Relaxed surfaces of Zr3TaC2N2 (R-3m)

Miller indices refer to the conventional cell with roughly a = 3.2 Å, c = 31.8 Å. A slab's termination, or an adsorbate's site, needn't be the most stable one. Unless it was free, the lattice is the bulk crystal's, which may come from another functional.

A (01-18) slab (8 C, 8 N, 4 Ta and 12 Zr atoms), relaxed in r2SCAN:
32
Lattice="3.2408 0 0 0 12.9669 0 0 0 21.9534" pbc="T T F"
N 0 0.039 7.538
N 0 3.199 7.511
C 0 6.557 7.54
C 0 9.661 7.517
Zr 1.62 1.632 7.624
Zr 1.62 4.947 7.636
Zr 1.62 11.271 7.613
Ta 1.62 8.097 7.74
N 1.62 1.634 9.701
N 1.62 11.352 9.728
C 1.62 4.926 9.813
C 1.62 8.056 9.775
Zr 0 3.301 9.886
Ta 0 6.47 9.905
Zr 0 9.72 9.895
Zr 0 12.959 9.886
Ta 1.62 4.893 12.048
Zr 1.62 1.643 12.058
C 0 6.437 12.141
Zr 1.62 8.061 12.067
Zr 1.62 11.371 12.067
N 0 0.01 12.225
C 0 3.306 12.178
N 0 9.728 12.252
Ta 0 3.265 14.214
Zr 0 0.092 14.34
Zr 0 6.416 14.318
Zr 0 9.731 14.329
C 1.62 1.701 14.437
C 1.62 4.806 14.413
N 1.62 8.163 14.442
N 1.62 11.323 14.416

A (01-18) slab with O added as an adsorbate (16 C, 16 N, 1 O, 8 Ta and 24 Zr atoms), relaxed in r2SCAN with the first 32 atoms held:
65
Lattice="6.4815 0 0 0 12.9669 0 0 0 21.9534" pbc="T T F"
N 0 0.039 6.288
N 3.241 0.039 6.288
N 0 3.199 6.261
N 3.241 3.199 6.261
C 0 6.557 6.29
C 3.241 6.557 6.29
C 0 9.661 6.267
C 3.241 9.661 6.267
Zr 1.62 1.632 6.374
Zr 4.861 1.632 6.374
Zr 1.62 4.947 6.386
Zr 4.861 4.947 6.386
Zr 1.62 11.271 6.363
Zr 4.861 11.271 6.363
Ta 1.62 8.097 6.49
Ta 4.861 8.097 6.49
N 1.62 1.634 8.451
N 4.861 1.634 8.451
C 1.62 8.056 8.525
C 4.861 8.056 8.525
N 1.62 11.352 8.478
N 4.861 11.352 8.478
Zr 0 3.301 8.636
Zr 3.241 3.301 8.636
C 1.62 4.926 8.563
C 4.861 4.926 8.563
Zr 0 9.72 8.645
Zr 3.241 9.72 8.645
Zr 0 12.959 8.636
Zr 3.241 12.959 8.636
Ta 0 6.47 8.655
Ta 3.241 6.47 8.655
Zr 1.622 1.632 10.811
Zr 4.86 1.632 10.811
Ta 1.623 4.898 10.807
Ta 4.859 4.898 10.807
C 0 3.303 10.929
C 3.241 3.303 10.929
C 0 6.44 10.9
C 3.241 6.443 10.899
Zr 1.597 8.097 10.855
Zr 4.884 8.097 10.855
N 0 9.745 10.921
Zr 1.595 11.333 10.858
Zr 4.887 11.332 10.858
N 3.241 9.736 11.01
N 0 12.96 10.974
N 3.241 12.962 10.978
Ta 0 3.258 12.961
Ta 3.241 3.257 12.962
Zr 0 0.078 13.107
Zr 3.241 0.074 13.102
C 1.618 4.804 13.14
C 4.863 4.804 13.14
Zr 0 6.425 13.087
Zr 3.241 6.429 13.081
Zr 3.241 9.722 13.111
N 1.653 11.353 13.115
N 4.828 11.352 13.116
C 1.618 1.7 13.173
C 4.863 1.7 13.173
N 1.658 8.121 13.151
N 4.823 8.122 13.152
Zr 0 9.735 13.633
O 0.004 9.803 15.411

A (01-18) slab with O added as an adsorbate (16 C, 16 N, 1 O, 8 Ta and 24 Zr atoms), relaxed in r2SCAN with the first 32 atoms held:
65
Lattice="6.4815 0 0 0 12.9669 0 0 0 21.9534" pbc="T T F"
N 0 0.039 6.288
N 3.241 0.039 6.288
N 0 3.199 6.261
N 3.241 3.199 6.261
C 0 6.557 6.29
C 3.241 6.557 6.29
C 0 9.661 6.267
C 3.241 9.661 6.267
Zr 1.62 1.632 6.374
Zr 4.861 1.632 6.374
Zr 1.62 4.947 6.386
Zr 4.861 4.947 6.386
Zr 1.62 11.271 6.363
Zr 4.861 11.271 6.363
Ta 1.62 8.097 6.49
Ta 4.861 8.097 6.49
N 1.62 1.634 8.451
N 4.861 1.634 8.451
C 1.62 8.056 8.525
C 4.861 8.056 8.525
N 1.62 11.352 8.478
N 4.861 11.352 8.478
Zr 0 3.301 8.636
Zr 3.241 3.301 8.636
C 1.62 4.926 8.563
C 4.861 4.926 8.563
Zr 0 9.72 8.645
Zr 3.241 9.72 8.645
Zr 0 12.959 8.636
Zr 3.241 12.959 8.636
Ta 0 6.47 8.655
Ta 3.241 6.47 8.655
Zr 1.62 1.635 10.8
Zr 4.861 1.638 10.798
Ta 1.62 4.893 10.796
Ta 4.861 4.89 10.796
C -0.001 3.302 10.923
C 3.241 3.302 10.923
C 0.005 6.433 10.888
C 3.236 6.433 10.888
Zr 1.62 8.113 10.875
Zr 4.861 8.084 10.859
Zr 1.62 11.307 10.879
Zr 4.861 11.332 10.858
N 0.008 12.964 10.959
N 3.233 12.964 10.959
N 0.003 9.735 11.07
N 3.237 9.735 11.07
Ta 0.001 3.254 12.955
Ta 3.239 3.254 12.955
N 4.861 7.966 13.01
N 4.861 11.5 12.974
Zr 3.246 0.093 13.083
Zr 6.476 0.093 13.083
C 1.62 4.787 13.134
C 4.861 4.794 13.136
Zr 3.247 6.405 13.066
Zr 6.475 6.405 13.066
C 1.62 1.709 13.157
C 4.861 1.704 13.174
N 1.62 11.314 13.226
N 1.62 8.156 13.256
Zr 3.345 9.724 13.385
Zr 6.378 9.724 13.385
O 4.861 9.753 14.756

A (01-18) slab (16 C, 16 N, 8 Ta and 24 Zr atoms), relaxed in r2SCAN with the first 32 atoms held:
64
Lattice="6.4815 0 0 0 12.9669 0 0 0 21.9534" pbc="T T F"
N 0 0.039 6.288
N 3.241 0.039 6.288
N 0 3.199 6.261
N 3.241 3.199 6.261
C 0 6.557 6.29
C 3.241 6.557 6.29
C 0 9.661 6.267
C 3.241 9.661 6.267
Zr 1.62 1.632 6.374
Zr 4.861 1.632 6.374
Zr 1.62 4.947 6.386
Zr 4.861 4.947 6.386
Zr 1.62 11.271 6.363
Zr 4.861 11.271 6.363
Ta 1.62 8.097 6.49
Ta 4.861 8.097 6.49
N 1.62 1.634 8.451
N 4.861 1.634 8.451
C 1.62 8.056 8.525
C 4.861 8.056 8.525
N 1.62 11.352 8.478
N 4.861 11.352 8.478
Zr 0 3.301 8.636
Zr 3.241 3.301 8.636
C 1.62 4.926 8.563
C 4.861 4.926 8.563
Zr 0 9.72 8.645
Zr 3.241 9.72 8.645
Zr 0 12.959 8.636
Zr 3.241 12.959 8.636
Ta 0 6.47 8.655
Ta 3.241 6.47 8.655
Zr 1.62 1.641 10.808
Zr 4.861 1.641 10.808
Ta 1.621 4.896 10.795
Ta 4.861 4.896 10.795
Zr 1.62 8.066 10.819
Zr 4.861 8.066 10.819
Zr 1.62 11.369 10.815
Zr 4.862 11.369 10.815
C 0 3.307 10.928
C 3.241 3.307 10.928
C 0 6.434 10.886
C 3.241 6.435 10.886
N 0 0.009 10.965
N 3.241 0.008 10.965
N 0 9.732 10.999
N 3.241 9.732 10.999
Ta 0 3.26 12.961
Ta 3.241 3.26 12.96
Zr 0 0.093 13.086
Zr 3.241 0.093 13.086
Zr 0 6.412 13.065
Zr 3.241 6.412 13.065
Zr 0 9.735 13.078
Zr 3.241 9.736 13.078
C 1.62 1.701 13.186
C 4.861 1.701 13.185
C 1.62 4.81 13.158
C 4.861 4.81 13.158
N 1.62 8.166 13.189
N 4.861 8.166 13.19
N 1.621 11.32 13.166
N 4.861 11.32 13.167

A (01-18) slab (16 C, 16 N, 8 Ta and 24 Zr atoms), relaxed in HSE06+D4 with the first 32 atoms held:
64
Lattice="6.4815 0 0 0 12.9669 0 0 0 21.9534" pbc="T T F"
N 0 0.039 6.288
N 3.241 0.039 6.288
N 0 3.199 6.261
N 3.241 3.199 6.261
C 0 6.557 6.29
C 3.241 6.557 6.29
C 0 9.661 6.267
C 3.241 9.661 6.267
Zr 1.62 1.632 6.374
Zr 4.861 1.632 6.374
Zr 1.62 4.947 6.386
Zr 4.861 4.947 6.386
Zr 1.62 11.271 6.363
Zr 4.861 11.271 6.363
Ta 1.62 8.097 6.49
Ta 4.861 8.097 6.49
N 1.62 1.634 8.451
N 4.861 1.634 8.451
C 1.62 8.056 8.525
C 4.861 8.056 8.525
N 1.62 11.352 8.478
N 4.861 11.352 8.478
Zr 0 3.301 8.636
Zr 3.241 3.301 8.636
C 1.62 4.926 8.563
C 4.861 4.926 8.563
Zr 0 9.72 8.645
Zr 3.241 9.72 8.645
Zr 0 12.959 8.636
Zr 3.241 12.959 8.636
Ta 0 6.47 8.655
Ta 3.241 6.47 8.655
Zr 1.62 1.643 10.779
Zr 4.861 1.643 10.779
Ta 1.62 4.887 10.78
Ta 4.861 4.887 10.78
Zr 1.62 8.058 10.798
Zr 4.861 8.058 10.798
Zr 1.62 11.375 10.788
Zr 4.861 11.375 10.788
N 0 0.012 10.919
N 3.241 0.012 10.919
C 0 3.298 10.889
C 3.241 3.298 10.889
C 0 6.441 10.857
C 3.241 6.441 10.857
N 0 9.733 10.946
N 3.241 9.733 10.946
Ta 0 3.262 12.917
Ta 3.241 3.262 12.917
Zr 0 0.09 13.023
Zr 3.241 0.09 13.023
Zr 0 6.414 13.018
Zr 3.241 6.414 13.018
Zr 0 9.732 13.008
Zr 3.241 9.732 13.008
C 1.62 1.694 13.131
C 4.861 1.694 13.131
C 1.62 4.81 13.114
C 4.861 4.81 13.114
N 1.62 8.172 13.131
N 4.861 8.172 13.131
N 1.62 11.319 13.109
N 4.861 11.319 13.109

A (01-18) slab with O added as an adsorbate (16 C, 16 N, 1 O, 8 Ta and 24 Zr atoms), relaxed in HSE06+D4 with the first 32 atoms held:
65
Lattice="6.4815 0 0 0 12.9669 0 0 0 21.9534" pbc="T T F"
N 0 0.039 6.288
N 3.241 0.039 6.288
N 0 3.199 6.261
N 3.241 3.199 6.261
C 0 6.557 6.29
C 3.241 6.557 6.29
C 0 9.661 6.267
C 3.241 9.661 6.267
Zr 1.62 1.632 6.374
Zr 4.861 1.632 6.374
Zr 1.62 4.947 6.386
Zr 4.861 4.947 6.386
Zr 1.62 11.271 6.363
Zr 4.861 11.271 6.363
Ta 1.62 8.097 6.49
Ta 4.861 8.097 6.49
N 1.62 1.634 8.451
N 4.861 1.634 8.451
C 1.62 8.056 8.525
C 4.861 8.056 8.525
N 1.62 11.352 8.478
N 4.861 11.352 8.478
Zr 0 3.301 8.636
Zr 3.241 3.301 8.636
C 1.62 4.926 8.563
C 4.861 4.926 8.563
Zr 0 9.72 8.645
Zr 3.241 9.72 8.645
Zr 0 12.959 8.636
Zr 3.241 12.959 8.636
Ta 0 6.47 8.655
Ta 3.241 6.47 8.655
Zr 1.622 1.625 10.778
Zr 4.859 1.625 10.778
Ta 1.621 4.884 10.785
Ta 4.861 4.884 10.785
Zr 1.595 8.082 10.825
Zr 4.886 8.082 10.825
Zr 1.594 11.333 10.813
Zr 4.888 11.333 10.813
C 0 3.289 10.898
C 3.241 3.291 10.897
C 0 6.439 10.872
C 3.241 6.441 10.868
N 0 9.736 10.891
N 0 12.953 10.939
N 3.241 12.954 10.937
N 3.241 9.727 10.966
Ta 0 3.247 12.925
Ta 3.241 3.247 12.926
Zr 0 0.064 13.047
Zr 3.241 0.055 13.041
Zr 0 6.413 13.037
Zr 3.241 6.424 13.03
Zr 3.241 9.71 13.044
C 1.618 1.683 13.125
C 4.864 1.683 13.125
C 1.619 4.793 13.103
C 4.863 4.793 13.103
N 1.666 8.113 13.099
N 4.816 8.114 13.1
N 1.66 11.35 13.062
N 4.822 11.35 13.062
Zr 0 9.726 13.552
O 0.001 9.791 15.316

A (01-18) slab with O added as an adsorbate (16 C, 16 N, 1 O, 8 Ta and 24 Zr atoms), relaxed in HSE06+D4 with the first 32 atoms held:
65
Lattice="6.4815 0 0 0 12.9669 0 0 0 21.9534" pbc="T T F"
N 0 0.039 6.288
N 3.241 0.039 6.288
N 0 3.199 6.261
N 3.241 3.199 6.261
C 0 6.557 6.29
C 3.241 6.557 6.29
C 0 9.661 6.267
C 3.241 9.661 6.267
Zr 1.62 1.632 6.374
Zr 4.861 1.632 6.374
Zr 1.62 4.947 6.386
Zr 4.861 4.947 6.386
Zr 1.62 11.271 6.363
Zr 4.861 11.271 6.363
Ta 1.62 8.097 6.49
Ta 4.861 8.097 6.49
N 1.62 1.634 8.451
N 4.861 1.634 8.451
C 1.62 8.056 8.525
C 4.861 8.056 8.525
N 1.62 11.352 8.478
N 4.861 11.352 8.478
Zr 0 3.301 8.636
Zr 3.241 3.301 8.636
C 1.62 4.926 8.563
C 4.861 4.926 8.563
Zr 0 9.72 8.645
Zr 3.241 9.72 8.645
Zr 0 12.959 8.636
Zr 3.241 12.959 8.636
Ta 0 6.47 8.655
Ta 3.241 6.47 8.655
Zr 1.62 1.633 10.77
Zr 4.861 1.637 10.765
Ta 1.62 4.884 10.778
Ta 4.861 4.878 10.774
Zr 1.62 8.099 10.847
Zr 4.861 8.07 10.827
Zr 1.62 11.311 10.838
Zr 4.861 11.335 10.813
C 3.242 3.291 10.89
C 6.48 3.291 10.89
C 0.004 6.432 10.858
C 3.237 6.432 10.858
N 0.009 12.963 10.92
N 3.231 12.963 10.92
N 0.002 9.73 11.025
N 3.239 9.73 11.025
Ta 0.002 3.249 12.917
Ta 3.239 3.249 12.917
N 4.861 11.522 12.922
Zr 3.25 0.083 13.022
Zr 6.472 0.083 13.022
Zr 3.252 6.399 13.018
Zr 6.471 6.399 13.018
N 4.861 7.937 12.963
C 1.62 1.696 13.111
C 4.861 1.695 13.119
C 1.62 4.781 13.097
C 4.861 4.786 13.095
N 1.62 8.155 13.195
N 1.62 11.313 13.159
Zr 3.344 9.716 13.291
Zr 6.378 9.716 13.291
O 4.861 9.75 14.64
